Relaxed structures from a DFT study of these cases:
- HfCl4 adsorbed on a full inhibitor layer of CF3COOH (bound by CF3COOH → C2O2F3* + ½ H2; 6.1 per nm²) on bare Cu(111)
- the reaction [C2F3O2]* + HfCl4 → Cl* + [C2F3O2]HfCl3* at a full inhibitor layer of CF3COOH (bound by CF3COOH → C2O2F3* + ½ H2; 6.1 per nm²) on bare Cu(111)
- the reaction HfCl4 → HfCl3* + Cl* at a full inhibitor layer of CF3COOH (bound by CF3COOH → C2O2F3* + ½ H2; 6.1 per nm²) on bare Cu(111)
- HfCl4 adsorbed on a full inhibitor layer of CF3COOH (bound by CF3COOH → C2O2F3* + ½ H2; 6.1 per nm²), less one molecule per cell, on bare Cu(111)
- the reaction HfCl4 → HfCl3* + Cl* at a full inhibitor layer of CF3COOH (bound by CF3COOH → C2O2F3* + ½ H2; 6.1 per nm²), less one molecule per cell, on bare Cu(111)
- the reaction [C2F3O2]* + HfCl4 → Cl* + [C2F3O2]HfCl3* at a full inhibitor layer of CF3COOH (bound by CF3COOH → C2O2F3* + ½ H2; 6.1 per nm²), less one molecule per cell, on bare Cu(111)

They can include metastable forms and reference structures, such as a clean host or a free molecule. Learned potentials proposed many of the starting structures, and made any amorphous part.

A slab (C18Cl4Cu108F27HfO18), relaxed in r2SCAN+rVV10 with the first 54 atoms held:
176
Lattice="13.0813 0 0 -6.5407 11.3288 0 0 0 30" pbc="T T F"
Cu 2.907 0 6
Cu 7.267 0 6
Cu 11.628 0 6
Cu 0.727 1.259 6
Cu 5.087 1.259 6
Cu 9.448 1.259 6
Cu -1.454 2.518 6
Cu 2.907 2.518 6
Cu 7.267 2.518 6
Cu 0.727 3.776 6
Cu 5.087 3.776 6
Cu 9.448 3.776 6
Cu -1.454 5.035 6
Cu 2.907 5.035 6
Cu 7.267 5.035 6
Cu -3.634 6.294 6
Cu 0.727 6.294 6
Cu 5.087 6.294 6
Cu -1.454 7.553 6
Cu 2.907 7.553 6
Cu 7.267 7.553 6
Cu -3.634 8.811 6
Cu 0.727 8.811 6
Cu 5.087 8.811 6
Cu -5.814 10.07 6
Cu -1.453 10.07 6
Cu 2.907 10.07 6
Cu 1.454 0 8.056
Cu 5.814 0 8.056
Cu 10.174 0 8.056
Cu -0.727 1.259 8.056
Cu 3.634 1.259 8.056
Cu 7.994 1.259 8.056
Cu 1.454 2.518 8.056
Cu 5.814 2.518 8.056
Cu 10.174 2.518 8.056
Cu -0.727 3.776 8.056
Cu 3.634 3.776 8.056
Cu 7.994 3.776 8.056
Cu -2.907 5.035 8.056
Cu 1.454 5.035 8.056
Cu 5.814 5.035 8.056
Cu -0.727 6.294 8.056
Cu 3.634 6.294 8.056
Cu 7.994 6.294 8.056
Cu -2.907 7.553 8.056
Cu 1.454 7.553 8.056
Cu 5.814 7.553 8.056
Cu -5.087 8.811 8.056
Cu -0.727 8.811 8.056
Cu 3.634 8.811 8.056
Cu -2.907 10.07 8.056
Cu 1.454 10.07 8.056
Cu 5.814 10.07 8.056
Cu 6.531 1.241 10.124
Cu 10.897 1.244 10.111
Cu 2.146 1.259 10.125
Cu -0.006 2.493 10.127
Cu 4.345 2.48 10.099
Cu 8.69 2.486 10.108
Cu 2.174 3.76 10.136
Cu 6.54 3.762 10.092
Cu 10.883 3.751 10.068
Cu -0.002 5.009 10.121
Cu 4.344 5.033 10.097
Cu 8.696 5.047 10.115
Cu -2.185 6.251 10.101
Cu 6.521 6.267 10.093
Cu -4.34 7.534 10.106
Cu 0.006 7.531 10.092
Cu 4.321 7.531 10.093
Cu -2.183 8.815 10.101
Cu 6.527 8.799 10.092
Cu -4.384 10.026 10.117
Cu 4.355 10.033 10.098
Cu -0.004 10.055 10.12
Cu -2.2 11.311 10.072
Cu 2.175 11.312 10.123
Cu 6.527 11.304 10.124
Cu 2.164 6.267 10.161
Cu 2.16 8.802 10.15
Cu 5.073 3.754 12.044
Cu 9.385 3.78 12.044
Cu -1.475 7.529 12.044
Cu 7.311 7.522 12.044
Cu 5.051 1.219 12.122
Cu 9.432 1.319 12.144
Cu 11.587 2.51 12.115
Cu -1.496 4.994 12.123
Cu 5.087 6.277 12.119
Cu 5.106 8.742 12.1
Cu -1.498 10.069 12.123
Cu -3.693 11.295 12.052
Cu 0.774 11.314 12.145
Cu 5.056 11.281 12.121
Cu 0.669 1.206 12.195
Cu 2.915 2.449 12.176
Cu 7.204 2.518 12.174
Cu 0.763 3.734 12.151
Cu 2.937 5.014 12.182
Cu 7.234 5.045 12.173
Cu 0.673 6.253 12.169
Cu 9.461 6.264 12.187
Cu 2.846 7.549 12.168
Cu -3.615 8.796 12.188
Cu 0.667 8.801 12.169
Cu 2.92 10.046 12.151
Cu 7.247 10 12.18
O -1.596 3.754 13.822
O 5.23 7.529 13.831
O -1.551 11.309 13.821
O 3.928 10.592 13.908
O 9.651 1.342 14.13
O 3.211 2.552 14.123
O 6.928 2.729 14.13
O 0.619 3.7 14.145
O 3.345 4.801 14.106
O 7.142 4.968 14.144
O -3.427 6.394 14.148
O 0.388 6.388 14.119
O -3.389 8.647 14.148
O 0.292 8.632 14.111
O 0.666 11.303 14.145
O 0.422 0.968 14.151
O 3.02 7.67 14.166
O 7.199 10.06 14.154
C 10.029 0.254 14.584
C -0.545 3.728 14.553
C 4.188 7.579 14.567
C -0.5 11.303 14.552
C 3.291 3.676 14.666
C 7.149 3.836 14.679
C -3.518 7.522 14.687
C 0.327 7.511 14.667
C -5.893 11.186 14.697
C 10.012 0.025 16.11
C -0.828 3.728 16.068
C 7.638 3.78 16.145
F 8.98 3.778 16.073
C 4.468 7.518 16.084
F 7.746 7.515 16.105
C -0.794 11.292 16.066
C 3.422 3.702 16.206
C -3.996 7.528 16.158
C 0.19 7.511 16.205
C -5.44 11.242 16.176
F -4.097 11.26 16.151
F 5.024 1.04 16.378
F 11.525 2.652 16.378
F -1.53 4.818 16.381
F 5.163 6.414 16.357
F 5.195 8.577 16.439
F -1.506 10.205 16.366
F 2.857 10.201 16.378
F 4.736 3.719 16.506
F -1.128 7.515 16.485
F 4.738 11.266 16.544
F 2.866 4.794 16.715
F 0.731 6.431 16.747
F 0.738 8.589 16.747
F 0.677 1.015 16.785
F 9.407 1.003 16.757
F 2.877 2.636 16.769
F 7.247 2.676 16.767
F 0.288 3.712 16.779
F -3.59 6.443 16.824
F 3.345 7.51 16.789
F -3.601 8.603 16.821
F 0.317 11.296 16.786
F 7.249 4.833 16.851
F -5.839 10.187 16.871
Cl 9.674 4.063 19.228
Cl 7.42 7.137 19.367
Cl -1.894 7.51 19.652
Hf 9.374 6.169 20.116
Cl 9.221 5.953 22.399

A slab (C18Cl4Cu108F27HfO18), relaxed in r2SCAN+rVV10 with the first 54 atoms held:
176
Lattice="13.0813 0 0 -6.5407 11.3288 0 0 0 30" pbc="T T F"
Cu 2.907 0 6
Cu 7.267 0 6
Cu 11.628 0 6
Cu 0.727 1.259 6
Cu 5.087 1.259 6
Cu 9.448 1.259 6
Cu -1.454 2.518 6
Cu 2.907 2.518 6
Cu 7.267 2.518 6
Cu 0.727 3.776 6
Cu 5.087 3.776 6
Cu 9.448 3.776 6
Cu -1.454 5.035 6
Cu 2.907 5.035 6
Cu 7.267 5.035 6
Cu -3.634 6.294 6
Cu 0.727 6.294 6
Cu 5.087 6.294 6
Cu -1.454 7.553 6
Cu 2.907 7.553 6
Cu 7.267 7.553 6
Cu -3.634 8.811 6
Cu 0.727 8.811 6
Cu 5.087 8.811 6
Cu -5.814 10.07 6
Cu -1.453 10.07 6
Cu 2.907 10.07 6
Cu 1.454 0 8.056
Cu 5.814 0 8.056
Cu 10.174 0 8.056
Cu -0.727 1.259 8.056
Cu 3.634 1.259 8.056
Cu 7.994 1.259 8.056
Cu 1.454 2.518 8.056
Cu 5.814 2.518 8.056
Cu 10.174 2.518 8.056
Cu -0.727 3.776 8.056
Cu 3.634 3.776 8.056
Cu 7.994 3.776 8.056
Cu -2.907 5.035 8.056
Cu 1.454 5.035 8.056
Cu 5.814 5.035 8.056
Cu -0.727 6.294 8.056
Cu 3.634 6.294 8.056
Cu 7.994 6.294 8.056
Cu -2.907 7.553 8.056
Cu 1.454 7.553 8.056
Cu 5.814 7.553 8.056
Cu -5.087 8.811 8.056
Cu -0.727 8.811 8.056
Cu 3.634 8.811 8.056
Cu -2.907 10.07 8.056
Cu 1.454 10.07 8.056
Cu 5.814 10.07 8.056
Cu 2.144 1.249 10.105
Cu 6.533 1.244 10.12
Cu 10.898 1.249 10.112
Cu -0.005 2.495 10.124
Cu 4.356 2.494 10.111
Cu 8.686 2.492 10.104
Cu 2.176 3.753 10.119
Cu 6.522 3.768 10.118
Cu 10.887 3.753 10.068
Cu 0 5.012 10.118
Cu 4.355 5.033 10.093
Cu 8.698 5.047 10.106
Cu -2.181 6.251 10.098
Cu 2.163 6.271 10.15
Cu 6.528 6.271 10.085
Cu -4.335 7.535 10.103
Cu 0.008 7.536 10.088
Cu 4.322 7.536 10.084
Cu -2.181 8.819 10.098
Cu 6.528 8.801 10.087
Cu -4.384 10.023 10.108
Cu 4.355 10.039 10.095
Cu 0 10.057 10.12
Cu -2.196 11.316 10.067
Cu 2.177 11.317 10.119
Cu 6.524 11.303 10.123
Cu 2.163 8.802 10.151
Cu 9.389 3.786 12.037
Cu -1.464 7.532 12.037
Cu 7.321 7.532 12.041
Cu -3.692 11.28 12.038
Cu 5.052 1.216 12.116
Cu 9.43 1.331 12.139
Cu 2.891 2.408 12.138
Cu 11.593 2.518 12.119
Cu 0.781 3.74 12.144
Cu 5.048 3.782 12.122
Cu -1.487 4.997 12.123
Cu 2.919 5.025 12.141
Cu 5.103 6.309 12.091
Cu 5.106 8.756 12.095
Cu 2.919 10.042 12.144
Cu -1.488 10.067 12.123
Cu 0.781 11.323 12.142
Cu 5.049 11.284 12.124
Cu 0.658 1.204 12.184
Cu 7.194 2.529 12.173
Cu 7.249 5.06 12.163
Cu -3.607 6.27 12.184
Cu 0.679 6.258 12.17
Cu 2.858 7.534 12.174
Cu -3.606 8.796 12.185
Cu 0.68 8.805 12.171
Cu 7.25 10.003 12.174
O -1.534 3.753 13.827
O 5.269 7.533 13.832
O -1.536 11.312 13.826
O 3.945 4.471 13.903
O 3.954 10.608 13.901
O 7.224 0 14.143
O 0.397 0.979 14.146
O 9.667 1.355 14.127
O 3.136 2.387 14.122
O 6.889 2.76 14.128
O 0.685 3.737 14.147
O 7.206 4.987 14.134
O -3.379 6.407 14.144
O 0.366 6.41 14.122
O -3.368 8.66 14.147
O 0.372 8.657 14.124
O 7.225 10.077 14.148
O 3.056 7.536 14.186
C 10.053 0.27 14.578
C 3.513 3.475 14.577
C -0.48 3.746 14.555
C 4.233 7.533 14.575
C -0.482 11.318 14.552
C 7.168 3.858 14.671
C -3.481 7.534 14.686
C 0.359 7.533 14.674
C -5.885 11.204 14.689
F 9.015 3.778 16.046
C 10.043 0.041 16.104
C -0.772 3.748 16.069
C 3.502 3.695 16.104
C 7.675 3.789 16.131
C 4.528 7.528 16.091
F 7.791 7.524 16.12
F -4.065 11.28 16.118
C -0.77 11.314 16.066
C -3.95 7.532 16.16
C 0.232 7.531 16.214
C -5.408 11.265 16.161
F 5.045 1.064 16.376
F -1.502 2.671 16.374
F -1.48 4.837 16.376
F 2.892 4.848 16.382
F 5.242 6.445 16.397
F 5.242 8.609 16.403
F -1.479 10.228 16.377
F 2.89 10.215 16.375
F 4.771 3.776 16.537
F -1.083 7.534 16.506
F 4.771 11.283 16.535
F 2.896 2.716 16.747
F 0.721 1.039 16.776
F 9.44 1.017 16.755
F 7.281 2.684 16.75
F 0.336 3.735 16.792
F 7.3 4.84 16.848
F -3.541 6.442 16.813
F 0.779 6.45 16.752
F 3.413 7.526 16.811
F -3.549 8.602 16.829
F 0.784 8.607 16.755
F 0.342 11.325 16.784
F -5.797 10.211 16.865
Cl 9.674 3.943 19.208
Cl 7.517 7.077 19.435
Cl -1.783 7.326 19.67
Hf 9.45 6.037 20.142
Cl 9.325 5.778 22.424

A slab (C18Cu108F27O18), relaxed in r2SCAN+rVV10 with the first 54 atoms held:
171
Lattice="13.0813 0 0 -6.5407 11.3288 0 0 0 25" pbc="T T F"
Cu 2.907 0 6
Cu 7.267 0 6
Cu 11.628 0 6
Cu 0.727 1.259 6
Cu 5.087 1.259 6
Cu 9.448 1.259 6
Cu -1.454 2.518 6
Cu 2.907 2.518 6
Cu 7.267 2.518 6
Cu 0.727 3.776 6
Cu 5.087 3.776 6
Cu 9.448 3.776 6
Cu -1.454 5.035 6
Cu 2.907 5.035 6
Cu 7.267 5.035 6
Cu -3.634 6.294 6
Cu 0.727 6.294 6
Cu 5.087 6.294 6
Cu -1.454 7.553 6
Cu 2.907 7.553 6
Cu 7.267 7.553 6
Cu -3.634 8.811 6
Cu 0.727 8.811 6
Cu 5.087 8.811 6
Cu -5.814 10.07 6
Cu -1.453 10.07 6
Cu 2.907 10.07 6
Cu 1.454 0 8.056
Cu 5.814 0 8.056
Cu 10.174 0 8.056
Cu -0.727 1.259 8.056
Cu 3.634 1.259 8.056
Cu 7.994 1.259 8.056
Cu 1.454 2.518 8.056
Cu 5.814 2.518 8.056
Cu 10.174 2.518 8.056
Cu -0.727 3.776 8.056
Cu 3.634 3.776 8.056
Cu 7.994 3.776 8.056
Cu -2.907 5.035 8.056
Cu 1.454 5.035 8.056
Cu 5.814 5.035 8.056
Cu -0.727 6.294 8.056
Cu 3.634 6.294 8.056
Cu 7.994 6.294 8.056
Cu -2.907 7.553 8.056
Cu 1.454 7.553 8.056
Cu 5.814 7.553 8.056
Cu -5.087 8.811 8.056
Cu -0.727 8.811 8.056
Cu 3.634 8.811 8.056
Cu -2.907 10.07 8.056
Cu 1.454 10.07 8.056
Cu 5.814 10.07 8.056
Cu 6.534 1.244 10.125
Cu 10.899 1.244 10.111
Cu 2.147 1.261 10.122
Cu -0.005 2.495 10.125
Cu 4.348 2.482 10.097
Cu 8.691 2.488 10.105
Cu 2.176 3.761 10.132
Cu 6.543 3.764 10.094
Cu 10.884 3.753 10.067
Cu -0.001 5.011 10.119
Cu 4.344 5.034 10.095
Cu 8.697 5.05 10.114
Cu -2.185 6.253 10.1
Cu 6.522 6.267 10.094
Cu -4.339 7.537 10.106
Cu 0.005 7.532 10.092
Cu 4.32 7.532 10.09
Cu -2.185 8.817 10.101
Cu 2.157 8.801 10.146
Cu 6.529 8.8 10.089
Cu -4.383 10.028 10.115
Cu 4.357 10.034 10.096
Cu -0.003 10.056 10.12
Cu -2.198 11.314 10.072
Cu 2.175 11.315 10.119
Cu 6.526 11.306 10.127
Cu 2.163 6.268 10.16
Cu 5.075 3.755 12.044
Cu 9.387 3.782 12.04
Cu -1.476 7.53 12.043
Cu 7.311 7.521 12.045
Cu -3.691 11.296 12.049
Cu 5.055 1.22 12.123
Cu 9.431 1.321 12.139
Cu 11.588 2.511 12.112
Cu 0.765 3.735 12.145
Cu -1.495 4.996 12.12
Cu 5.088 6.273 12.117
Cu 5.106 8.739 12.094
Cu 2.917 10.041 12.138
Cu -1.499 10.07 12.122
Cu 0.779 11.313 12.144
Cu 5.053 11.279 12.127
Cu 0.672 1.207 12.193
Cu 2.919 2.451 12.17
Cu 7.207 2.52 12.178
Cu 2.937 5.016 12.182
Cu 7.237 5.045 12.181
Cu -3.619 6.267 12.188
Cu 0.672 6.254 12.169
Cu 2.844 7.552 12.167
Cu -3.616 8.797 12.194
Cu 0.663 8.801 12.174
Cu 7.248 9.999 12.174
O -1.592 3.752 13.823
O 5.227 7.528 13.825
O -1.544 11.312 13.822
O 3.991 10.621 13.891
O 9.659 1.347 14.128
O 3.22 2.555 14.115
O 6.964 2.723 14.137
O 0.624 3.701 14.136
O 3.338 4.806 14.11
O -3.412 6.395 14.147
O 0.379 6.384 14.12
O 0.27 8.627 14.119
O 7.188 10.06 14.146
O 0.674 11.296 14.142
O 0.452 0.972 14.151
O 7.175 4.962 14.157
O 3.018 7.682 14.167
O -3.412 8.646 14.156
C -0.538 3.724 14.548
C 10.06 0.265 14.573
C 4.186 7.58 14.564
C -0.491 11.297 14.551
C 3.294 3.677 14.663
C 7.181 3.83 14.69
C -3.52 7.519 14.694
C 0.316 7.504 14.672
C -5.883 11.185 14.692
C 10.024 0.013 16.095
C -0.811 3.71 16.064
F 8.989 3.763 16.135
C 4.473 7.508 16.078
F 7.761 7.506 16.145
F -4.085 11.245 16.146
C -0.782 11.273 16.064
C 3.432 3.689 16.202
C 7.645 3.769 16.166
C -3.977 7.508 16.174
C 0.21 7.496 16.214
C -5.428 11.228 16.171
F 5.166 6.4 16.339
F 2.867 10.184 16.335
F 5.029 1.013 16.388
F 11.547 2.627 16.368
F -1.514 4.793 16.396
F 5.205 8.563 16.437
F -1.488 10.178 16.354
F 4.749 3.699 16.492
F -1.096 7.495 16.539
F 4.743 11.248 16.547
F 9.408 0.979 16.748
F 2.885 4.778 16.727
F 0.771 6.413 16.733
F 0.773 8.572 16.746
F 0.691 0.995 16.79
F 2.888 2.62 16.759
F 7.236 2.661 16.772
F 0.31 3.689 16.767
F -3.568 6.424 16.82
F 3.355 7.497 16.79
F -3.57 8.582 16.837
F 0.329 11.275 16.783
F 7.241 4.818 16.868
F -5.828 10.167 16.856

A slab (C18Cl4Cu108F27HfO18), relaxed in r2SCAN+rVV10 with the first 54 atoms held:
176
Lattice="13.0813 0 0 -6.5407 11.3288 0 0 0 30" pbc="T T F"
Cu 2.907 0 6
Cu 7.267 0 6
Cu 11.628 0 6
Cu 0.727 1.259 6
Cu 5.087 1.259 6
Cu 9.448 1.259 6
Cu -1.454 2.518 6
Cu 2.907 2.518 6
Cu 7.267 2.518 6
Cu 0.727 3.776 6
Cu 5.087 3.776 6
Cu 9.448 3.776 6
Cu -1.454 5.035 6
Cu 2.907 5.035 6
Cu 7.267 5.035 6
Cu -3.634 6.294 6
Cu 0.727 6.294 6
Cu 5.087 6.294 6
Cu -1.454 7.553 6
Cu 2.907 7.553 6
Cu 7.267 7.553 6
Cu -3.634 8.811 6
Cu 0.727 8.811 6
Cu 5.087 8.811 6
Cu -5.814 10.07 6
Cu -1.453 10.07 6
Cu 2.907 10.07 6
Cu 1.454 0 8.056
Cu 5.814 0 8.056
Cu 10.174 0 8.056
Cu -0.727 1.259 8.056
Cu 3.634 1.259 8.056
Cu 7.994 1.259 8.056
Cu 1.454 2.518 8.056
Cu 5.814 2.518 8.056
Cu 10.174 2.518 8.056
Cu -0.727 3.776 8.056
Cu 3.634 3.776 8.056
Cu 7.994 3.776 8.056
Cu -2.907 5.035 8.056
Cu 1.454 5.035 8.056
Cu 5.814 5.035 8.056
Cu -0.727 6.294 8.056
Cu 3.634 6.294 8.056
Cu 7.994 6.294 8.056
Cu -2.907 7.553 8.056
Cu 1.454 7.553 8.056
Cu 5.814 7.553 8.056
Cu -5.087 8.811 8.056
Cu -0.727 8.811 8.056
Cu 3.634 8.811 8.056
Cu -2.907 10.07 8.056
Cu 1.454 10.07 8.056
Cu 5.814 10.07 8.056
Cu 6.548 1.231 10.102
Cu 10.887 1.235 10.111
Cu 2.16 1.272 10.106
Cu -0.004 2.492 10.134
Cu 4.337 2.498 10.067
Cu 8.703 2.512 10.124
Cu 10.896 3.735 10.099
Cu 6.538 3.764 10.083
Cu -0.002 5.003 10.125
Cu 4.344 5.039 10.087
Cu 8.692 5.015 10.101
Cu -2.18 6.267 10.058
Cu 2.172 6.279 10.148
Cu 6.542 6.282 10.132
Cu 0.009 7.53 10.088
Cu 4.322 7.536 10.083
Cu 8.724 7.532 10.108
Cu -2.187 8.817 10.101
Cu 6.547 8.787 10.12
Cu -4.386 10.035 10.109
Cu -0.009 10.049 10.138
Cu 4.354 10.042 10.092
Cu -2.19 11.306 10.059
Cu 2.159 11.309 10.12
Cu 6.524 11.31 10.139
Cu 2.163 3.764 10.152
Cu 2.158 8.8 10.158
Cu 5.054 1.237 12.042
Cu 5.06 3.759 12.021
Cu -1.464 7.543 12.032
Cu -3.647 11.311 12.028
Cu 9.383 1.287 12.11
Cu 11.626 2.44 12.135
Cu 7.185 2.49 12.14
Cu 9.419 3.752 12.13
Cu -1.443 5.013 12.093
Cu 0.693 6.257 12.143
Cu 5.058 6.268 12.105
Cu 9.462 6.264 12.071
Cu 5.095 8.758 12.062
Cu 2.901 10.054 12.144
Cu 5.058 11.259 12.139
Cu 0.744 1.202 12.168
Cu 2.942 2.486 12.192
Cu 0.726 3.732 12.196
Cu 2.915 5.034 12.165
Cu 7.214 4.994 12.188
Cu 7.338 7.512 12.166
Cu 2.837 7.573 12.204
Cu -3.596 8.803 12.158
Cu 0.655 8.792 12.194
Cu 7.255 10.025 12.191
Cu -1.504 10.105 12.153
Cu 0.713 11.291 12.194
O 5.162 7.547 13.733
Cl -2.837 5.081 13.94
O 4.001 10.707 13.922
O 1.147 1.019 14.107
O 9.358 1.28 14.087
O -1.314 2.382 14.098
O 6.771 2.552 14.091
O 3.406 2.712 14.139
O 3.235 4.958 14.116
O 0.594 6.298 14.115
O 7.745 7.38 14.113
O -3.326 8.398 14.123
O -1.653 10.781 14.079
O 0.496 3.706 14.172
O 7.041 4.782 14.183
O 0.26 8.52 14.19
O -5.735 10.132 14.196
O 0.562 11.172 14.21
O 3.03 7.806 14.326
C 9.964 0.317 14.565
C 4.231 7.708 14.588
C -4.295 7.802 14.637
C -0.477 3.113 14.674
C 6.962 3.64 14.682
C 3.35 3.842 14.672
C 0.515 7.401 14.676
C -0.568 10.975 14.676
C -5.404 11.238 14.676
C 4.786 7.834 16.025
C 10.059 0.198 16.097
C -4.232 7.478 16.148
F 5.42 9.006 16.137
F -3.827 10.323 16.145
C -4.848 11.208 16.119
C -0.73 3.313 16.191
C 7.23 3.547 16.204
C 3.424 3.879 16.217
C 0.806 7.381 16.191
C -0.686 10.98 16.219
F 5.673 6.867 16.255
F 8.547 3.674 16.401
F 8.756 6.201 16.407
F 11.338 0.32 16.473
F 2.177 1.049 16.502
F 11.055 3.189 16.472
F 3.08 10.323 16.486
F -0.349 4.533 16.583
F 1.533 6.386 16.593
F -2.918 7.85 16.616
F 1.265 8.518 16.645
F -1.197 9.666 16.6
F 4.964 0.489 16.674
F 9.342 1.119 16.721
F 6.854 2.373 16.708
F 4.236 2.93 16.68
F 2.211 3.687 16.737
F 3.872 5.056 16.653
F -0.062 2.408 16.913
F 6.61 4.512 16.882
F -0.476 7.198 16.872
F 8.004 8.146 16.89
F 0.44 11.095 16.863
F 3.838 7.773 16.954
F -5.764 10.811 17.001
Hf -1.678 8.373 18.405
Cl -3.197 9.876 19.226
Cl -2.317 6.388 19.356
Cl 0.226 8.942 19.547

A slab (C18Cl4Cu108F27HfO18), relaxed in r2SCAN+rVV10 with the first 54 atoms held:
176
Lattice="13.0813 0 0 -6.5407 11.3288 0 0 0 30" pbc="T T F"
Cu 2.907 0 6
Cu 7.267 0 6
Cu 11.628 0 6
Cu 0.727 1.259 6
Cu 5.087 1.259 6
Cu 9.448 1.259 6
Cu -1.454 2.518 6
Cu 2.907 2.518 6
Cu 7.267 2.518 6
Cu 0.727 3.776 6
Cu 5.087 3.776 6
Cu 9.448 3.776 6
Cu -1.454 5.035 6
Cu 2.907 5.035 6
Cu 7.267 5.035 6
Cu -3.634 6.294 6
Cu 0.727 6.294 6
Cu 5.087 6.294 6
Cu -1.454 7.553 6
Cu 2.907 7.553 6
Cu 7.267 7.553 6
Cu -3.634 8.811 6
Cu 0.727 8.811 6
Cu 5.087 8.811 6
Cu -5.814 10.07 6
Cu -1.453 10.07 6
Cu 2.907 10.07 6
Cu 1.454 0 8.056
Cu 5.814 0 8.056
Cu 10.174 0 8.056
Cu -0.727 1.259 8.056
Cu 3.634 1.259 8.056
Cu 7.994 1.259 8.056
Cu 1.454 2.518 8.056
Cu 5.814 2.518 8.056
Cu 10.174 2.518 8.056
Cu -0.727 3.776 8.056
Cu 3.634 3.776 8.056
Cu 7.994 3.776 8.056
Cu -2.907 5.035 8.056
Cu 1.454 5.035 8.056
Cu 5.814 5.035 8.056
Cu -0.727 6.294 8.056
Cu 3.634 6.294 8.056
Cu 7.994 6.294 8.056
Cu -2.907 7.553 8.056
Cu 1.454 7.553 8.056
Cu 5.814 7.553 8.056
Cu -5.087 8.811 8.056
Cu -0.727 8.811 8.056
Cu 3.634 8.811 8.056
Cu -2.907 10.07 8.056
Cu 1.454 10.07 8.056
Cu 5.814 10.07 8.056
Cu 6.537 1.237 10.125
Cu 10.889 1.247 10.125
Cu 2.152 1.274 10.101
Cu -0.014 2.495 10.145
Cu 4.344 2.486 10.082
Cu 8.701 2.508 10.135
Cu 10.897 3.743 10.096
Cu 2.167 3.763 10.147
Cu 6.545 3.757 10.092
Cu 0.002 5.001 10.117
Cu 4.347 5.032 10.092
Cu 8.698 5.021 10.091
Cu -2.169 6.294 10.081
Cu 2.175 6.272 10.14
Cu 6.544 6.275 10.138
Cu -0.009 7.516 10.086
Cu 4.335 7.527 10.086
Cu 8.716 7.543 10.109
Cu -2.19 8.798 10.131
Cu 2.185 8.799 10.093
Cu 6.54 8.781 10.121
Cu -4.391 10.038 10.102
Cu 4.368 10.038 10.087
Cu -0.021 10.065 10.073
Cu -2.204 11.314 10.057
Cu 2.17 11.315 10.108
Cu 6.524 11.314 10.126
Cu 5.068 3.747 12.032
Cu -3.623 6.316 12.049
Cu 0.708 8.823 12.026
Cu -3.676 11.311 12.025
Cu 5.048 1.225 12.104
Cu 9.386 1.284 12.136
Cu 9.415 3.757 12.108
Cu -1.427 5.026 12.071
Cu 0.713 6.263 12.138
Cu 5.063 6.263 12.12
Cu 5.088 8.731 12.086
Cu 2.921 10.044 12.111
Cu -1.488 10.111 12.098
Cu 5.053 11.268 12.125
Cu 0.726 1.206 12.165
Cu 2.927 2.483 12.167
Cu 7.184 2.464 12.19
Cu 11.615 2.458 12.184
Cu 0.726 3.737 12.19
Cu 2.928 5.026 12.179
Cu 7.214 4.981 12.18
Cu 7.322 7.509 12.179
Cu -1.426 7.604 12.168
Cu 2.817 7.578 12.157
Cu -3.622 8.841 12.181
Cu 7.225 10.023 12.168
Cu 0.745 11.257 12.152
Cl -2.869 5.146 13.85
O 5.055 7.522 13.796
O 4.042 10.64 13.905
O -1.615 11.216 13.942
O 0.998 0.987 14.114
O 9.382 1.197 14.125
O 3.323 2.644 14.11
O 3.261 4.898 14.143
O 0.595 6.324 14.118
O 7.695 7.369 14.136
O -0.905 8.007 14.142
O -1.363 2.527 14.182
O 6.916 2.515 14.204
O 0.538 3.725 14.168
O 7.128 4.754 14.16
O 2.878 7.826 14.216
O -3.556 8.686 14.195
O 7.062 10.121 14.17
O 0.6 10.899 14.19
C 9.993 0.223 14.573
C -0.072 7.221 14.648
C 4.048 7.642 14.565
C -0.548 11.112 14.602
C -0.461 3.212 14.71
C 7.144 3.636 14.717
C 3.316 3.762 14.669
C -4.429 7.94 14.68
C -5.696 11.213 14.679
C 10.07 0.032 16.099
C 0.229 7.454 16.142
C 4.427 7.55 16.058
C -0.725 11.29 16.125
C -0.66 3.561 16.21
F 8.974 3.634 16.178
C 3.488 3.731 16.204
C 7.63 3.657 16.191
C -4.28 7.568 16.178
C -5.316 11.226 16.174
F -3.969 11.237 16.239
F -1.262 4.775 16.287
F 5.131 6.437 16.273
F 0.816 8.616 16.336
F -3.574 6.472 16.355
F 5.194 8.595 16.384
F 2.945 10.201 16.433
F 5.065 0.972 16.451
F 4.812 3.725 16.473
F 4.812 11.305 16.481
F -1.466 10.113 16.576
F 2.964 2.636 16.743
F 0.873 6.503 16.742
F 0.772 0.977 16.801
F 9.472 1.006 16.766
F -1.441 2.691 16.836
F 2.957 4.796 16.793
F 7.25 4.763 16.828
F -1.043 7.548 16.841
F 7.692 7.501 16.849
F -3.499 8.608 16.824
F -5.749 10.147 16.825
F 0.38 11.278 16.813
F 7.209 2.602 16.885
F 0.493 3.656 16.864
F 3.362 7.542 16.854
Hf -1.966 8.906 18.431
Cl -3.129 10.665 19.322
Cl 0.112 9.171 19.366
Cl -2.798 7.071 19.523
